Relaxed structures: R-3c LaAlO3(0001) on Pmc21 AlGaN2(010) [wurtzite (10-10)]

2 cells of LaAlO3(0001) on 3 of AlGaN2(010), with [2-1-10] along [001]; the film is strained by +1.7% and −4.9% in the plane and +0.9% along its normal. The learned potential PET-MAD placed the film on the substrate, for up to three pairs of terminations. DFT then relaxed up to 6 Å on each side of the interface, with the rest of the substrate held and the rest of the film rigid, and the same atoms of each slab alone.

The interface (42 Al, 24 Ga, 18 La, 48 N and 54 O atoms), relaxed in r2SCAN+rVV10:
186
Lattice="0 5.0877 0 -9.4244 0 0 0 0 56" pbc="T T F"
N -6.283 1.965 7.348
N -3.141 1.965 7.348
N 0 1.965 7.348
Ga -6.283 0.17 7.561
Ga -3.142 0.17 7.561
Ga 0 0.17 7.561
Al -7.853 2.531 8.11
Al -4.711 2.531 8.11
Al -1.57 2.531 8.11
N -7.853 4.422 8.217
N -4.712 4.422 8.217
N -1.57 4.422 8.217
Al -7.854 0.012 10.036
Al -4.712 0.012 10.036
Al -1.571 0.012 10.036
N -7.854 1.895 9.952
N -4.713 1.895 9.952
N -1.571 1.895 9.952
Ga -6.283 2.53 10.88
Ga -3.142 2.53 10.88
Ga 0 2.53 10.88
N -6.283 4.499 10.861
N -3.142 4.499 10.861
N 0 4.499 10.861
Ga -6.283 0.002 12.719
Ga -3.141 0.002 12.719
Ga 0 0.002 12.719
N -6.283 1.963 12.748
N -3.141 1.963 12.748
N 0 1.963 12.748
Al -7.854 2.544 13.62
Al -4.712 2.544 13.62
Al -1.571 2.544 13.62
N -7.854 4.433 13.658
N -4.712 4.433 13.658
N -1.571 4.433 13.658
Al -7.854 0 15.423
Al -4.712 0 15.423
Al -1.571 0 15.423
N -7.854 1.889 15.386
N -4.712 1.889 15.386
N -1.571 1.889 15.386
Ga -6.283 2.546 16.324
Ga -3.141 2.546 16.324
Ga 0 2.546 16.324
N -6.283 4.507 16.295
N -3.141 4.507 16.295
N 0 4.507 16.295
Ga -6.283 0.002 18.154
Ga -3.141 0.002 18.154
Ga 0 0.002 18.154
N -6.283 1.963 18.183
N -3.141 1.963 18.183
N 0 1.963 18.183
Al -7.854 2.544 19.055
Al -4.712 2.544 19.055
Al -1.571 2.544 19.055
N -7.854 4.433 19.093
N -4.712 4.433 19.093
N -1.571 4.433 19.093
N -7.854 1.889 20.821
N -4.712 1.889 20.821
N -1.571 1.889 20.821
Al -7.854 0 20.858
Al -4.712 0 20.858
Al -1.571 0 20.858
N -6.283 4.507 21.73
N -3.141 4.507 21.73
N 0 4.507 21.73
Ga -6.283 2.546 21.759
Ga -3.141 2.546 21.759
Ga 0 2.546 21.759
Ga -9.397 0.002 23.583
Ga -6.236 0.009 23.593
N -3.193 1.949 23.628
N -9.418 1.964 23.601
N -6.255 1.966 23.618
Ga -3.212 5.078 23.583
Al -1.596 2.527 24.422
Al -7.831 2.573 24.436
N -1.605 4.405 24.38
N -7.791 4.458 24.493
Al -4.732 2.537 24.583
N -4.731 4.442 24.661
Al -1.662 5.052 26.097
N -7.846 1.949 26.192
N -1.587 1.857 26.192
Al -7.765 0.062 26.268
N -4.768 1.876 26.411
Al -4.694 5.051 26.542
N 0 4.577 26.777
Ga -0.015 2.728 26.917
Ga -3.117 2.524 27.195
N -3.038 4.428 27.227
Ga -6.378 2.609 27.288
N -6.334 4.553 27.505
La -0.566 0.353 28.802
O -7.136 1.794 28.796
O -0.37 2.829 28.85
O -2.753 1.662 28.881
Al -6.585 0.277 29.547
Al -1.895 2.771 29.97
O -8.215 0.091 30.523
O -5.803 4.066 30.61
O -1.392 4.31 30.737
La -3.652 0.317 30.834
La -8.085 2.742 30.772
O -5.831 1.413 30.92
O -3.425 2.864 31
O -1.01 1.703 31.081
Al -5.081 2.831 31.842
Al -0.435 0.255 31.992
O -9.155 3.94 32.908
La -6.636 0.271 33.017
O -4.376 1.548 33.048
O -6.681 2.896 32.971
O -4.338 4.099 33.039
O -1.973 0.316 33.079
O -8.851 1.365 33.074
La -2.037 2.837 33.089
Al -3.573 0.29 34.136
Al -8.263 2.807 34.098
O -5.143 0.197 35.233
La -0.438 0.266 35.231
O -2.895 1.637 35.194
O -0.431 2.74 35.233
La -5.15 2.81 35.231
O -7.607 4.181 35.194
O -7.397 1.636 35.264
O -2.684 4.18 35.264
Al -6.718 0.277 36.329
Al -2.006 2.821 36.329
La -3.58 0.289 37.428
O -8.289 0.358 37.426
O -1.324 1.462 37.391
La -8.293 2.833 37.428
O -3.577 2.902 37.426
O -6.036 4.006 37.391
O -5.826 1.46 37.463
O -1.114 4.004 37.463
Al -0.435 0.277 38.526
Al -5.147 2.821 38.526
O -2.001 0.197 39.627
La -6.721 0.266 39.625
O -9.178 1.637 39.589
O -6.713 2.74 39.627
La -2.008 2.81 39.625
O -4.465 4.181 39.589
O -4.255 1.636 39.658
O -8.967 4.18 39.658
Al -3.576 0.277 40.723
Al -8.288 2.821 40.723
La -0.439 0.289 41.823
O -5.148 0.358 41.821
O -7.607 1.462 41.785
La -5.151 2.833 41.823
O -0.436 2.902 41.821
O -2.895 4.006 41.785
O -2.685 1.46 41.858
O -7.397 4.004 41.858
Al -6.735 0.298 42.917
Al -2.026 2.826 42.937
O -6.139 1.741 43.902
O -8.32 0.201 44.039
La -3.543 0.268 43.986
La -8.383 2.813 43.962
O -3.613 2.793 43.981
O -1.305 4.177 43.974
O -1.178 1.624 44.102
O -5.834 4.272 44.102
Al -5.179 2.852 45.063
Al -0.519 0.257 45.237
O -4.608 1.376 45.915
La -6.754 0.299 46.13
O -2.16 0.274 46.223
O -6.737 2.908 46.215
O -9.008 1.444 46.29
La -2.095 2.794 46.288
O -4.27 3.916 46.342
O -9.236 3.986 46.26
Al -8.316 2.796 47.137
Al -3.789 0.447 47.196
O -3.181 1.899 48.113
O -5.304 0.19 48.224
La -5.371 2.864 48.439
O -7.617 2.75 48.679

The strained slab of R-3c LaAlO3(0001) alone (18 Al, 18 La and 54 O atoms), relaxed in r2SCAN+rVV10:
90
Lattice="0 5.0877 0 -9.4244 0 0 0 0 33.6" pbc="T T F"
O -7.431 0.38 6.641
La -0.244 0.223 6.804
O -0.276 2.896 7.088
O -2.393 1.207 7.198
Al -1.789 2.648 8.12
Al -6.708 0.303 8.172
La -3.499 0.295 9.023
O -5.998 1.643 9.021
O -5.777 4.193 9.034
O -1.315 4.27 8.959
O -8.263 0.185 9.115
O -3.423 2.823 9.09
La -8.258 2.801 9.16
O -0.973 1.726 9.404
Al -5.071 2.836 10.078
Al -0.407 0.243 10.243
O -4.408 1.466 11.204
O -9.181 3.903 11.203
La -6.639 0.281 11.341
O -1.977 0.299 11.326
La -2.04 2.825 11.33
O -6.691 2.893 11.268
O -4.284 4.003 11.339
O -8.876 1.346 11.425
Al -3.563 0.268 12.381
Al -8.278 2.795 12.399
O -5.148 0.194 13.504
La -0.443 0.263 13.502
O -7.402 1.633 13.535
O -2.9 1.635 13.466
O -0.435 2.738 13.504
La -5.155 2.807 13.502
O -7.612 4.179 13.466
O -2.689 4.177 13.535
Al -6.723 0.275 14.6
Al -2.01 2.818 14.6
La -3.585 0.287 15.699
O -8.294 0.355 15.697
O -5.831 1.457 15.734
O -1.329 1.459 15.662
La -8.297 2.83 15.699
O -3.582 2.899 15.697
O -6.041 4.003 15.662
O -1.119 4.001 15.734
Al -0.44 0.275 16.797
Al -5.152 2.819 16.797
O -2.006 0.194 17.898
La -6.726 0.263 17.896
O -9.182 1.635 17.86
O -4.26 1.633 17.929
O -6.718 2.738 17.898
La -2.013 2.807 17.896
O -8.972 4.177 17.929
O -4.47 4.179 17.86
Al -3.581 0.275 18.994
Al -8.293 2.818 18.994
La -0.444 0.287 20.094
O -5.153 0.355 20.092
O -7.612 1.459 20.057
O -2.689 1.457 20.129
La -5.156 2.83 20.094
O -0.44 2.899 20.092
O -7.402 4.001 20.129
O -2.9 4.003 20.057
Al -6.74 0.295 21.188
Al -2.031 2.824 21.208
O -6.144 1.738 22.173
La -8.388 2.81 22.233
O -1.31 4.174 22.245
O -8.325 0.199 22.31
La -3.548 0.266 22.257
O -3.618 2.79 22.252
O -1.183 1.622 22.373
O -5.839 4.269 22.373
Al -5.184 2.85 23.335
Al -0.524 0.254 23.508
O -4.613 1.374 24.186
La -6.759 0.296 24.401
O -2.165 0.271 24.494
O -6.742 2.906 24.486
O -9.241 3.983 24.531
O -9.013 1.442 24.561
La -2.1 2.792 24.559
O -4.275 3.913 24.613
Al -8.321 2.793 25.408
Al -3.794 0.445 25.467
O -3.186 1.896 26.384
O -5.309 0.188 26.495
La -5.375 2.862 26.71
O -7.622 2.748 26.95
